Relaxed crystal structures

IrV2O7 (I4/mcm), relaxed in r2SCAN+rVV10:
{"group": "I4/mcm", "cell": {"a": 8.18, "c": 7.144}, "sites": [["Ir", "4c", 0, 0, 0], ["V", "8h", 0.2164, 0.7164, 0], ["O", "4a", 0, 0, 0.25], ["O", "8e", 0.25, 0.25, 0.25], ["O", "16k", 0.0082, 0.7515, 0]]}

IrV2O7 (C2/c), relaxed in r2SCAN+rVV10:
{"group": "C2/c", "cell": {"a": 19.331, "b": 4.617, "c": 5.283, "beta": 120.48}, "sites": [["Ir", "4c", 0.25, 0.25, 0], ["V", "8f", 0.4034, 0.2424, 0.6516], ["O", "8f", 0.2933, 0.5818, 0.8943], ["O", "8f", 0.3567, 0.9412, 0.7151], ["O", "8f", 0.4239, 0.5531, 0.4349], ["O", "4e", 0.5, 0.1051, 0.75]]}

IrV2O7 (P-1), relaxed in r2SCAN+rVV10:
{"group": "P-1", "cell": {"a": 6.512, "b": 6.566, "c": 8.532, "alpha": 98.05, "beta": 105.39, "gamma": 100.88}, "sites": [["Ir", "2i", 0.1344, 0.3197, 0.2692], ["V", "2i", 0.0077, 0.7648, 0.1689], ["V", "2i", 0.3232, 0.5246, 0.6969], ["O", "2i", 0.0087, 0.7396, 0.9689], ["O", "2i", 0.0949, 0.0201, 0.27], ["O", "2i", 0.1497, 0.6879, 0.6919], ["O", "2i", 0.1728, 0.6228, 0.275], ["O", "2i", 0.2589, 0.344, 0.8249], ["O", "2i", 0.2803, 0.3821, 0.5061], ["O", "2i", 0.4134, 0.3287, 0.226]]}

IrV2O7 (P21/c), relaxed in r2SCAN+rVV10:
{"group": "P2_1/c", "cell": {"a": 33.425, "b": 4.61, "c": 5.326, "beta": 96.42}, "sites": [["Ir", "4e", 0.0386, 0.0004, 0.1992], ["Ir", "4e", 0.1157, 0.0012, 0.5972], ["V", "4e", 0.1923, 0.9934, 0.0189], ["V", "4e", 0.2894, 0.9878, 0.9209], ["V", "4e", 0.3649, 0.0117, 0.3761], ["V", "4e", 0.4623, 0.0116, 0.2722], ["O", "4e", 0.0154, 0.6829, 0.3784], ["O", "4e", 0.0615, 0.3174, 0.0209], ["O", "4e", 0.0927, 0.6798, 0.7747], ["O", "4e", 0.1378, 0.3291, 0.4246], ["O", "4e", 0.1688, 0.6936, 0.1591], ["O", "4e", 0.203, 0.3008, 0.7675], ["O", "4e", 0.2407, 0.8566, 0.9726], ["O", "4e", 0.2782, 0.3123, 0.1706], ["O", "4e", 0.3114, 0.6806, 0.7941], ["O", "4e", 0.343, 0.3195, 0.5023], ["O", "4e", 0.3761, 0.6873, 0.1268], ["O", "4e", 0.4136, 0.1402, 0.3241], ["O", "4e", 0.4511, 0.6873, 0.5215], ["O", "4e", 0.4842, 0.3196, 0.1461]]}

IrV2O7 (P-1), relaxed in r2SCAN+rVV10:
{"group": "P-1", "cell": {"a": 10.097, "b": 4.628, "c": 5.218, "alpha": 89.31, "beta": 120.28, "gamma": 76.84}, "sites": [["V", "1a", 0, 0, 0], ["V", "1g", 0, 0.5, 0.5], ["Ir", "2i", 0.2845, 0.8598, 0.5661], ["V", "2i", 0.32, 0.3324, 0.1011], ["O", "2i", 0.068, 0.2801, 0.8563], ["O", "2i", 0.0702, 0.1468, 0.3641], ["O", "2i", 0.2011, 0.5727, 0.6859], ["O", "2i", 0.2019, 0.7154, 0.1668], ["O", "2i", 0.3489, 0.1436, 0.4219], ["O", "2i", 0.3492, 0.0223, 0.934], ["O", "2i", 0.4989, 0.5941, 0.7513]]}

IrV2O7 (Pnna), relaxed in r2SCAN+rVV10:
{"group": "Pnna", "cell": {"a": 5.465, "b": 16.831, "c": 4.443}, "sites": [["Ir", "4d", 0.4707, 0.25, 0.25], ["V", "8e", 0.8019, 0.404, 0.2499], ["O", "8e", 0.2321, 0.3005, 0.5198], ["O", "8e", -0.0197, 0.3519, 0.9808], ["O", "8e", 0.5156, 0.4282, 0.5089], ["O", "4c", 0.75, 0.5, 0.0853]]}

IrO2 (Pbcn), relaxed in r2SCAN+rVV10:
{"group": "Pbcn", "cell": {"a": 4.219, "b": 5.606, "c": 5.276}, "sites": [["Ir", "4c", 0, 0.1411, 0.25], ["O", "8d", 0.2615, 0.3863, 0.4201]]}

IrV2O7 (P21/m), relaxed in r2SCAN+rVV10:
{"group": "P2_1/m", "cell": {"a": 6.605, "b": 3.777, "c": 9.046, "beta": 98.47}, "sites": [["V", "2e", 0.3381, 0.25, 0.682], ["Ir", "2e", 0.1711, 0.25, 0.9733], ["V", "2e", 0.0462, 0.25, 0.2986], ["O", "2e", 0.5478, 0.25, 0.6211], ["O", "2e", 0.1618, 0.25, 0.4676], ["O", "2e", 0.0259, 0.25, 0.7512], ["O", "2e", 0.4139, 0.25, 0.8773], ["O", "2e", 0.8843, 0.25, 0.0352], ["O", "2e", 0.2437, 0.25, 0.1869], ["O", "2e", 0.7576, 0.25, 0.3218]]}

IrV2O7 (Pnma), relaxed in r2SCAN+rVV10:
{"group": "Pnma", "cell": {"a": 5.281, "b": 16.787, "c": 4.614}, "sites": [["Ir", "4a", 0, 0, 0], ["V", "8d", 0.3642, 0.1524, 0.9923], ["O", "8d", 0.8137, 0.0428, 0.3313], ["O", "8d", 0.5173, 0.1061, 0.6916], ["O", "8d", 0.1082, 0.1723, 0.2996], ["O", "4c", 0.3023, 0.25, 0.8571]]}

IrV2O7 (C2), relaxed in r2SCAN+rVV10:
{"group": "C2", "cell": {"a": 14.552, "b": 14.202, "c": 9.537, "beta": 90.13}, "sites": [["Ir", "4c", 0.1237, 0, 0], ["Ir", "4c", 0.1249, 0.2508, 0.4996], ["Ir", "4c", 0.1251, 0.7512, 0.5005], ["Ir", "4c", 0.1266, 0.5015, 0.9999], ["V", "4c", 0.1028, 0.1302, 0.2057], ["V", "4c", 0.1026, 0.8813, 0.2959], ["V", "4c", 0.1037, 0.3809, 0.2932], ["V", "4c", 0.1038, 0.6313, 0.2071], ["V", "4c", 0.1463, 0.1207, 0.7054], ["V", "4c", 0.1469, 0.3712, 0.7929], ["V", "4c", 0.1472, 0.6208, 0.7051], ["V", "4c", 0.147, 0.8712, 0.7943], ["O", "2a", 0, 0.4803, 0], ["O", "2a", 0, 0.9591, 0], ["O", "2b", 0, 0.2249, 0.5], ["O", "2b", 0, 0.7257, 0.5], ["O", "4c", 0.0054, 0.6254, 0.7485], ["O", "4c", 0.0063, 0.1252, 0.7482], ["O", "4c", 0.0058, 0.3763, 0.7518], ["O", "4c", 0.0076, 0.8761, 0.7441], ["O", "4c", 0.1017, 0.142, 0.0301], ["O", "4c", 0.1045, 0.3927, 0.4695], ["O", "4c", 0.1047, 0.644, 0.0316], ["O", "4c", 0.1058, 0.8934, 0.4721], ["O", "4c", 0.1235, 0.9982, 0.2114], ["O", "4c", 0.1241, 0.249, 0.2873], ["O", "4c", 0.1244, 0.7501, 0.2883], ["O", "4c", 0.1253, 0.003, 0.789], ["O", "4c", 0.1255, 0.2528, 0.712], ["O", "4c", 0.1254, 0.4991, 0.2113], ["O", "4c", 0.1259, 0.5034, 0.7877], ["O", "4c", 0.1261, 0.752, 0.7128], ["O", "4c", 0.1444, 0.1088, 0.5292], ["O", "4c", 0.1445, 0.6092, 0.5286], ["O", "4c", 0.1471, 0.3604, 0.9698], ["O", "4c", 0.1481, 0.8582, 0.9695], ["O", "4c", 0.2427, 0.1251, 0.2539], ["O", "4c", 0.2439, 0.3765, 0.2517], ["O", "4c", 0.2437, 0.6261, 0.2529], ["O", "4c", 0.2442, 0.8769, 0.2524], ["O", "4c", 0.2499, 0.0354, 0.0009], ["O", "4c", 0.2498, 0.2767, 0.4996]]}

IrV2O7 (Cmmm), relaxed in r2SCAN+rVV10:
{"group": "Cmmm", "cell": {"a": 7.128, "b": 14.979, "c": 7.723}, "sites": [["Ir", "4f", 0.25, 0.25, 0.5], ["V", "8n", 0, 0.3828, 0.2234], ["O", "16r", 0.1865, 0.3385, 0.3201], ["O", "4j", 0, 0.2049, 0.5], ["O", "4l", 0, 0.5, 0.2492], ["O", "4i", 0, 0.3572, 0]]}

IrV2O7 (Pa-3), relaxed in r2SCAN+rVV10:
{"group": "Pa-3", "cell": {"a": 8.538}, "sites": [["Ir", "4a", 0, 0, 0], ["V", "8c", 0.3804, 0.3804, 0.3804], ["O", "4b", 0.5, 0.5, 0.5], ["O", "24d", 0.1919, 0.1031, 0.9382]]}

IrV2O7 (C2/c), relaxed in HSE06+D3:
{"group": "C2/c", "cell": {"a": 19.189, "b": 4.593, "c": 5.307, "beta": 120.99}, "sites": [["Ir", "4c", 0.25, 0.25, 0], ["V", "8f", 0.4028, 0.243, 0.6548], ["O", "8f", 0.2944, 0.58, 0.8984], ["O", "8f", 0.3574, 0.9419, 0.7176], ["O", "8f", 0.4244, 0.5558, 0.4331], ["O", "4e", 0.5, 0.1104, 0.75]]}

IrV2O7 (Pa-3), relaxed in HSE06+D3:
{"group": "Pa-3", "cell": {"a": 8.509}, "sites": [["Ir", "4a", 0, 0, 0], ["V", "8c", 0.381, 0.381, 0.381], ["O", "4b", 0.5, 0.5, 0.5], ["O", "24d", 0.1946, 0.1004, 0.9391]]}
